Relaxed structures from a DFT study of Al(N(CH3)2) adsorbed on Al/Ni-terminated NiAl(110)

They can include metastable forms and reference structures, such as a clean host or a free molecule. Learned potentials proposed many of the starting structures, and made any amorphous part.

A slab (Al33C2H6NNi32), relaxed in rev-vdW-DF2 with the first 32 atoms held:
74
Lattice="9.9787 0 0 -3.3262 9.408 0 0 0 25" pbc="T T F"
Ni 0 0 6
Al 2.495 0 6
Ni 4.989 0 6
Al 7.484 0 6
Al -0.832 2.352 6
Ni 1.663 2.352 6
Al 4.158 2.352 6
Ni 6.652 2.352 6
Ni -1.663 4.704 6
Al 0.832 4.704 6
Ni 3.326 4.704 6
Al 5.821 4.704 6
Al -2.495 7.056 6
Ni 0 7.056 6
Al 2.495 7.056 6
Ni 4.989 7.056 6
Al 0.832 1.176 8.037
Ni 3.326 1.176 8.037
Al 5.821 1.176 8.037
Ni 8.316 1.176 8.037
Ni 0 3.528 8.037
Al 2.495 3.528 8.037
Ni 4.989 3.528 8.037
Al 7.484 3.528 8.037
Al -0.832 5.88 8.037
Ni 1.663 5.88 8.037
Al 4.158 5.88 8.037
Ni 6.653 5.88 8.037
Ni -1.663 8.232 8.037
Al 0.832 8.232 8.037
Ni 3.326 8.232 8.037
Al 5.821 8.232 8.037
Ni 4.976 0.008 10.046
Al 7.484 0 10.048
Ni 1.675 2.344 10.044
Ni 6.647 2.351 10.039
Ni -1.664 4.71 10.039
Al 0.831 4.705 10.048
Ni 3.327 4.699 10.039
Ni -0.012 7.066 10.046
Ni 4.995 7.057 10.039
Ni -3.314 9.4 10.044
Al 2.494 0.001 10.053
Al 4.161 2.357 10.068
Al 9.139 2.358 10.053
Al 5.821 4.704 10.07
Al 2.502 7.051 10.054
Al 7.48 7.051 10.067
Ni 3.316 1.161 12.037
Ni 8.28 1.175 11.974
Ni 4.991 3.531 11.999
Ni -0.01 3.562 11.974
Ni 1.673 5.848 11.975
Ni 6.65 5.878 11.998
Ni -1.653 8.246 12.035
Ni 3.36 8.234 11.975
Al 0.758 1.228 12.107
Al 0.903 8.182 12.114
Al 5.808 1.17 12.178
Al 2.493 3.513 12.178
Al 7.478 3.533 12.171
Al -0.83 5.894 12.178
Al 4.164 5.876 12.171
Al 5.834 8.239 12.178
Al 2.486 0.004 13.911
N 2.42 0.032 15.694
H -2.126 7.722 15.821
H 3.616 1.762 15.873
C 3.075 1.042 16.506
C -1.644 8.462 16.477
H 2.342 1.607 17.113
H -2.434 8.947 17.081
H 3.804 0.587 17.204
H -0.977 7.919 17.173

A slab (Al33C2H6NNi32), relaxed in rev-vdW-DF2 with the first 32 atoms held:
74
Lattice="9.9787 0 0 -3.3262 9.408 0 0 0 25" pbc="T T F"
Ni 0 0 6
Al 2.495 0 6
Ni 4.989 0 6
Al 7.484 0 6
Al -0.832 2.352 6
Ni 1.663 2.352 6
Al 4.158 2.352 6
Ni 6.652 2.352 6
Ni -1.663 4.704 6
Al 0.832 4.704 6
Ni 3.326 4.704 6
Al 5.821 4.704 6
Al -2.495 7.056 6
Ni 0 7.056 6
Al 2.495 7.056 6
Ni 4.989 7.056 6
Al 0.832 1.176 8.037
Ni 3.326 1.176 8.037
Al 5.821 1.176 8.037
Ni 8.316 1.176 8.037
Ni 0 3.528 8.037
Al 2.495 3.528 8.037
Ni 4.989 3.528 8.037
Al 7.484 3.528 8.037
Al -0.832 5.88 8.037
Ni 1.663 5.88 8.037
Al 4.158 5.88 8.037
Ni 6.653 5.88 8.037
Ni -1.663 8.232 8.037
Al 0.832 8.232 8.037
Ni 3.326 8.232 8.037
Al 5.821 8.232 8.037
Al 2.495 0 10.048
Ni 9.966 0.008 10.045
Ni 6.664 2.343 10.045
Ni 1.658 2.351 10.039
Ni 3.325 4.71 10.039
Al 5.821 4.704 10.048
Ni 8.316 4.699 10.039
Ni 0.006 7.057 10.039
Ni 4.977 7.065 10.045
Ni 1.676 9.4 10.045
Al 7.484 0 10.052
Al -0.828 2.357 10.067
Al 4.15 2.358 10.054
Al 0.832 4.704 10.07
Al -2.487 7.051 10.054
Al 2.491 7.051 10.068
Ni 3.292 1.175 11.975
Ni 8.305 1.161 12.036
Ni 0.002 3.53 11.998
Ni 4.979 3.561 11.975
Ni 6.662 5.847 11.975
Ni 1.661 5.878 11.998
Ni -1.629 8.234 11.975
Ni 3.337 8.247 12.036
Al 5.749 1.227 12.11
Al 5.893 8.181 12.11
Al 0.818 1.17 12.178
Al 2.488 3.533 12.171
Al 7.482 3.514 12.178
Al -0.825 5.876 12.171
Al 4.159 5.895 12.178
Al 0.845 8.238 12.178
Al 7.484 0.001 13.911
N 7.48 0.005 15.694
H 8.686 1.731 15.846
H 2.949 7.687 15.85
C 8.173 1.003 16.492
C 3.457 8.42 16.494
H 8.933 0.535 17.149
H 7.469 1.559 17.141
H 2.693 8.891 17.142
H 4.157 7.87 17.151

A slab (Al33C2H6NNi32), relaxed in rev-vdW-DF2 with the first 32 atoms held:
74
Lattice="9.9787 0 0 -3.3262 9.408 0 0 0 25" pbc="T T F"
Ni 0 0 6
Al 2.495 0 6
Ni 4.989 0 6
Al 7.484 0 6
Al -0.832 2.352 6
Ni 1.663 2.352 6
Al 4.158 2.352 6
Ni 6.652 2.352 6
Ni -1.663 4.704 6
Al 0.832 4.704 6
Ni 3.326 4.704 6
Al 5.821 4.704 6
Al -2.495 7.056 6
Ni 0 7.056 6
Al 2.495 7.056 6
Ni 4.989 7.056 6
Al 0.832 1.176 8.037
Ni 3.326 1.176 8.037
Al 5.821 1.176 8.037
Ni 8.316 1.176 8.037
Ni 0 3.528 8.037
Al 2.495 3.528 8.037
Ni 4.989 3.528 8.037
Al 7.484 3.528 8.037
Al -0.832 5.88 8.037
Ni 1.663 5.88 8.037
Al 4.158 5.88 8.037
Ni 6.653 5.88 8.037
Ni -1.663 8.232 8.037
Al 0.832 8.232 8.037
Ni 3.326 8.232 8.037
Al 5.821 8.232 8.037
Ni 4.994 0.001 10.039
Ni 9.966 0.01 10.045
Ni 6.665 2.344 10.044
Ni 1.65 2.36 10.045
Al 4.157 2.352 10.048
Ni -1.652 4.695 10.046
Ni 3.32 4.703 10.039
Al -2.495 7.056 10.048
Ni 0 7.05 10.039
Ni 4.988 7.061 10.038
Al -0.832 2.353 10.053
Al 0.834 4.708 10.069
Al 5.813 4.71 10.054
Al 2.494 7.056 10.07
Al -0.824 9.403 10.054
Al 4.153 9.403 10.066
Ni 3.36 1.178 11.975
Ni 8.323 1.19 12.031
Ni -0.011 3.511 12.04
Ni 4.954 3.527 11.974
Ni 1.664 5.883 11.999
Ni 6.642 5.913 11.975
Ni -1.654 8.2 11.975
Ni 3.324 8.23 11.998
Al 0.902 1.126 12.111
Al 7.41 3.579 12.109
Al 5.833 1.183 12.177
Al 2.481 3.522 12.178
Al -0.833 5.866 12.178
Al 4.151 5.885 12.171
Al 0.837 8.228 12.171
Al 5.822 8.247 12.177
Al 9.139 2.346 13.911
N 9.096 2.327 15.694
H 7.803 0.661 15.785
H 0.399 3.99 15.908
C 8.328 1.357 16.457
C -0.165 3.276 16.527
H 8.982 0.761 17.122
H 7.57 1.855 17.092
H 0.553 2.762 17.195
H -0.859 3.854 17.168

A slab (Al33C2H6NNi32), relaxed in rev-vdW-DF2 with the first 32 atoms held:
74
Lattice="9.9787 0 0 -3.3262 9.408 0 0 0 25" pbc="T T F"
Ni 0 0 6
Al 2.495 0 6
Ni 4.989 0 6
Al 7.484 0 6
Al -0.832 2.352 6
Ni 1.663 2.352 6
Al 4.158 2.352 6
Ni 6.652 2.352 6
Ni -1.663 4.704 6
Al 0.832 4.704 6
Ni 3.326 4.704 6
Al 5.821 4.704 6
Al -2.495 7.056 6
Ni 0 7.056 6
Al 2.495 7.056 6
Ni 4.989 7.056 6
Al 0.832 1.176 8.037
Ni 3.326 1.176 8.037
Al 5.821 1.176 8.037
Ni 8.316 1.176 8.037
Ni 0 3.528 8.037
Al 2.495 3.528 8.037
Ni 4.989 3.528 8.037
Al 7.484 3.528 8.037
Al -0.832 5.88 8.037
Ni 1.663 5.88 8.037
Al 4.158 5.88 8.037
Ni 6.653 5.88 8.037
Ni -1.663 8.232 8.037
Al 0.832 8.232 8.037
Ni 3.326 8.232 8.037
Al 5.821 8.232 8.037
Ni 4.979 0.004 10.031
Ni 1.66 2.356 10.033
Ni 6.646 2.361 10.031
Al 9.141 2.357 10.038
Ni 3.322 4.706 10.033
Al 2.488 7.061 10.038
Al 2.495 0.009 10.05
Al 7.47 0.01 10.052
Al 4.152 2.356 10.062
Ni -1.657 4.736 10.069
Al 0.831 4.705 10.054
Al 5.813 4.701 10.05
Ni -0.028 7.04 10.069
Ni 4.996 7.053 10.056
Al 7.479 7.059 10.062
Ni -3.321 9.403 10.056
Ni 3.317 1.191 11.985
Ni 8.292 1.22 11.97
Ni 0.003 3.502 11.958
Ni 4.973 3.532 11.985
Ni 1.689 5.886 11.957
Ni 6.61 5.907 12.005
Ni 3.278 8.24 11.97
Ni -1.703 8.264 12.005
Al 7.466 3.552 12.123
Al 0.804 8.242 12.121
Al 5.729 8.297 12.139
Al 0.819 1.191 12.171
Al 5.803 1.189 12.169
Al 2.487 3.534 12.176
Al 4.14 5.888 12.171
Al -0.734 5.813 12.352
Al 7.471 7.064 13.873
N -1.051 6.044 14.552
H 7.785 4.268 14.809
H 0.225 7.728 14.803
H -0.439 4.071 15.069
H 1.013 6.147 15.063
C -1.295 4.751 15.22
C 0.081 6.718 15.215
H -1.444 4.901 16.303
H -0.107 6.809 16.299
